Relaxed structures: Fm-3m NiSi2(110) on Pmc21 AlGaN2(100) [wurtzite (11-20)]

4 cells of NiSi2(110) on 3 of AlGaN2(100), with [001] along [010]; the film is strained by +1.1% and +0.4% in the plane and −0.4% along its normal. The learned potential PET-MAD placed the film on the substrate, for up to three pairs of terminations. DFT then relaxed up to 6 Å on each side of the interface, with the rest of the substrate held and the rest of the film rigid, and the same atoms of each slab alone.

The strained slab of Fm-3m NiSi2(110) alone (28 Ni and 56 Si atoms), relaxed in r2SCAN+rVV10:
84
Lattice="0 5.4351 0 -15.2632 0 0 0 0 25.6" pbc="T T F"
Si -14.924 1.277 7.09
Si -11.109 1.277 7.089
Si -7.292 1.277 7.089
Si -3.478 1.277 7.09
Si -14.925 4.158 7.089
Si -11.108 4.158 7.089
Si -7.293 4.158 7.089
Si -3.476 4.158 7.09
Ni -13.017 2.718 7.182
Ni -9.201 2.717 7.182
Ni -5.385 2.718 7.182
Ni -1.569 2.717 7.182
Si -13.017 1.351 8.963
Si -9.201 1.351 8.963
Si -5.386 1.351 8.963
Si -1.569 1.35 8.964
Si -13.017 4.085 8.963
Si -9.201 4.084 8.963
Si -5.385 4.085 8.964
Si -1.569 4.084 8.963
Ni -14.925 0 9.116
Ni -11.109 0 9.116
Ni -7.293 0 9.116
Ni -3.477 0 9.116
Si -14.926 1.368 10.922
Si -11.11 1.368 10.922
Si -7.294 1.368 10.922
Si -3.479 1.368 10.922
Ni -13.018 2.717 10.905
Ni -9.202 2.717 10.905
Ni -5.386 2.717 10.905
Ni -1.571 2.717 10.905
Si -14.926 4.067 10.922
Si -11.11 4.067 10.922
Si -7.294 4.067 10.922
Si -3.478 4.067 10.922
Si -13.019 1.352 12.803
Si -9.203 1.352 12.803
Si -5.387 1.352 12.803
Si -1.571 1.352 12.803
Si -13.019 4.082 12.803
Si -9.203 4.082 12.803
Si -5.387 4.082 12.803
Si -1.571 4.082 12.803
Ni -14.926 5.434 12.803
Ni -11.111 5.434 12.803
Ni -7.295 5.434 12.803
Ni -3.479 5.434 12.803
Si -14.927 1.382 14.669
Si -11.111 1.382 14.669
Si -7.295 1.382 14.669
Si -3.479 1.382 14.669
Ni -13.019 2.718 14.68
Ni -9.203 2.718 14.68
Ni -5.387 2.718 14.68
Ni -1.571 2.718 14.68
Si -14.925 4.054 14.671
Si -11.11 4.054 14.671
Si -7.294 4.054 14.671
Si -3.478 4.054 14.671
Ni -14.925 0.002 16.458
Ni -11.109 0.002 16.458
Ni -7.293 0.002 16.458
Ni -3.477 0.002 16.458
Si -13.017 1.347 16.612
Si -9.201 1.347 16.612
Si -5.385 1.347 16.612
Si -1.57 1.347 16.612
Si -13.016 4.093 16.61
Si -9.2 4.093 16.61
Si -5.384 4.093 16.61
Si -1.568 4.093 16.61
Ni -13.015 2.721 18.383
Ni -9.199 2.721 18.383
Ni -5.384 2.721 18.383
Ni -1.568 2.721 18.383
Si -14.921 1.28 18.497
Si -11.106 1.28 18.497
Si -7.29 1.28 18.497
Si -3.474 1.28 18.497
Si -14.922 4.16 18.494
Si -11.106 4.16 18.494
Si -7.291 4.16 18.494
Si -3.475 4.16 18.494

The interface (36 Al, 36 Ga, 72 N, 28 Ni and 56 Si atoms), relaxed in r2SCAN+rVV10:
228
Lattice="0 5.4351 0 -15.2632 0 0 0 0 44.8" pbc="T T F"
N -14.648 0.947 7.169
N -9.56 0.947 7.169
N -4.472 0.947 7.169
N -12.105 4.485 7.169
N -7.017 4.485 7.169
N -1.93 4.485 7.169
Ga -12.839 0.736 7.348
Ga -7.752 0.736 7.348
Ga -2.664 0.736 7.348
Ga -10.296 4.695 7.348
Ga -5.208 4.695 7.348
Ga -0.12 4.695 7.348
Al -15.259 1.836 8.676
N -12.06 1.845 8.701
Al -10.171 1.836 8.676
N -6.972 1.845 8.701
Al -5.084 1.836 8.676
N -1.884 1.845 8.701
N -14.607 3.588 8.702
Al -12.718 3.597 8.675
N -9.519 3.588 8.702
Al -7.631 3.597 8.675
N -4.431 3.588 8.702
Al -2.543 3.597 8.675
Ga -12.723 0.906 10.302
Ga -7.635 0.906 10.302
Ga -2.547 0.906 10.302
N -14.685 0.953 10.278
N -9.597 0.953 10.278
N -4.509 0.953 10.278
N -12.142 4.481 10.277
Ga -10.18 4.528 10.302
N -7.054 4.481 10.277
Ga -5.092 4.528 10.302
N -1.966 4.481 10.277
Ga -0.004 4.528 10.302
N -12.069 1.85 11.851
Al -10.177 1.818 11.853
N -6.981 1.85 11.851
Al -5.09 1.818 11.853
N -1.894 1.85 11.851
Al -0.002 1.818 11.853
N -14.614 3.585 11.852
Al -12.722 3.617 11.853
N -9.526 3.585 11.852
Al -7.634 3.617 11.853
N -4.438 3.585 11.852
Al -2.546 3.617 11.853
N -14.683 0.944 13.421
Ga -12.722 0.915 13.421
N -9.595 0.944 13.421
Ga -7.634 0.915 13.421
N -4.507 0.944 13.421
Ga -2.546 0.915 13.421
N -12.139 4.491 13.421
Ga -10.178 4.52 13.421
N -7.051 4.491 13.421
Ga -5.09 4.52 13.421
N -1.963 4.491 13.421
Ga -0.002 4.52 13.421
Al -10.176 1.816 14.991
Al -5.088 1.816 14.991
Al 0 1.816 14.991
N -12.064 1.854 14.991
N -6.976 1.854 14.991
N -1.889 1.854 14.991
N -14.608 3.581 14.991
Al -12.72 3.619 14.991
N -9.52 3.581 14.991
Al -7.632 3.619 14.991
N -4.433 3.581 14.991
Al -2.544 3.619 14.991
N -14.683 0.944 16.562
Ga -12.722 0.915 16.562
N -9.595 0.944 16.562
Ga -7.634 0.915 16.562
N -4.507 0.944 16.562
Ga -2.546 0.915 16.562
N -12.139 4.491 16.562
Ga -10.178 4.52 16.562
N -7.051 4.491 16.562
Ga -5.09 4.52 16.562
N -1.963 4.491 16.562
Ga -0.002 4.52 16.562
Al -10.176 1.816 18.133
Al -5.088 1.816 18.133
Al 0 1.816 18.133
N -12.064 1.854 18.133
N -6.976 1.854 18.133
N -1.889 1.854 18.133
N -14.608 3.581 18.133
Al -12.72 3.619 18.133
N -9.52 3.581 18.133
Al -7.632 3.619 18.133
N -4.433 3.581 18.133
Al -2.544 3.619 18.133
N -14.677 0.926 19.684
Ga -12.72 0.911 19.706
N -9.596 0.95 19.709
Ga -7.635 0.923 19.692
N -4.492 0.943 19.699
Ga -2.537 0.91 19.718
N -12.124 4.492 19.699
Ga -10.169 4.524 19.718
N -7.045 4.509 19.684
Ga -5.088 4.524 19.706
N -1.964 4.485 19.709
Ga -0.004 4.512 19.692
N -6.972 1.879 21.213
N -14.604 3.555 21.213
Al -15.246 1.792 21.26
N -12.065 1.843 21.296
Al -10.174 1.835 21.278
Al -5.089 1.825 21.256
N -1.879 1.831 21.314
Al -12.721 3.61 21.256
N -9.51 3.604 21.314
Al -7.614 3.643 21.26
N -4.433 3.592 21.296
Al -2.542 3.6 21.278
N -14.659 0.839 22.778
N -4.452 0.95 22.821
Ga -7.638 0.993 22.825
Ga -0.007 4.442 22.825
N -12.084 4.485 22.821
N -7.027 4.596 22.778
Ga -12.716 0.876 22.859
Ga -2.517 0.876 22.898
N -9.603 0.974 22.851
N -1.972 4.461 22.851
Ga -10.148 4.559 22.898
Ga -5.084 4.559 22.859
N -6.943 2.017 24.199
N -14.575 3.418 24.199
Al -15.154 1.731 24.341
Al -5.159 1.867 24.277
Al -12.79 3.568 24.277
Al -7.522 3.704 24.341
Al -10.128 1.848 24.423
Al -2.496 3.587 24.423
N -12.04 1.831 24.483
N -1.829 1.817 24.496
N -9.46 3.618 24.496
N -4.408 3.604 24.483
Si -12.724 1.393 26.135
Si -5.092 4.042 26.135
Si -1.526 1.326 26.228
Si -9.158 4.109 26.228
Ni -14.722 0.324 26.414
Si -8.908 1.127 26.438
Si -1.276 4.308 26.438
Ni -7.09 5.111 26.413
Si -5.166 1.071 26.532
Si -12.798 4.364 26.532
Ni -10.889 0.071 26.617
Ni -3.258 5.364 26.617
Si -7.061 1.229 28.157
Si -3.246 1.418 28.246
Ni -8.919 2.702 28.179
Ni -5.195 2.674 28.213
Ni -1.288 2.733 28.179
Ni -12.826 2.761 28.213
Si -10.877 4.017 28.246
Si -14.693 4.206 28.157
Si -14.683 1.426 28.327
Si -10.872 1.472 28.276
Si -7.051 4.009 28.327
Si -3.24 3.963 28.276
Ni -3.239 0.001 30.111
Si -12.797 1.377 30.09
Si -8.97 1.367 30.114
Si -5.15 1.353 30.133
Si -1.312 1.375 30.089
Si -12.781 4.082 30.133
Si -8.944 4.06 30.089
Si -5.165 4.058 30.09
Si -1.339 4.068 30.114
Ni -10.87 5.434 30.111
Ni -7.06 0.019 30.163
Ni -14.691 5.416 30.163
Si -14.688 1.365 32.014
Si -10.872 1.365 32.014
Si -7.056 1.365 32.014
Si -3.241 1.365 32.014
Ni -12.78 2.718 32.014
Ni -8.964 2.718 32.014
Ni -5.149 2.718 32.014
Ni -1.333 2.718 32.014
Si -14.688 4.07 32.014
Si -10.872 4.07 32.014
Si -7.056 4.07 32.014
Si -3.241 4.07 32.014
Ni -14.688 0.001 33.891
Ni -10.872 0.001 33.891
Ni -7.056 0.001 33.891
Ni -3.241 0.001 33.891
Si -12.779 1.337 33.882
Si -8.963 1.337 33.882
Si -5.148 1.337 33.882
Si -1.332 1.337 33.882
Si -12.78 4.1 33.88
Si -8.964 4.1 33.88
Si -5.149 4.1 33.88
Si -1.333 4.1 33.88
Ni -12.778 2.72 35.668
Ni -8.963 2.72 35.668
Ni -5.147 2.72 35.668
Ni -1.331 2.72 35.668
Si -14.685 1.376 35.821
Si -10.87 1.376 35.821
Si -7.054 1.376 35.821
Si -3.238 1.376 35.821
Si -14.687 4.065 35.822
Si -10.871 4.065 35.822
Si -7.055 4.065 35.822
Si -3.239 4.065 35.822
Ni -14.685 0.004 37.594
Ni -10.869 0.004 37.594
Ni -7.053 0.004 37.594
Ni -3.237 0.004 37.594
Si -12.776 1.443 37.705
Si -8.96 1.443 37.705
Si -5.144 1.443 37.705
Si -1.329 1.443 37.705
Si -12.775 3.999 37.707
Si -8.959 3.999 37.707
Si -5.144 3.999 37.707
Si -1.328 3.999 37.707
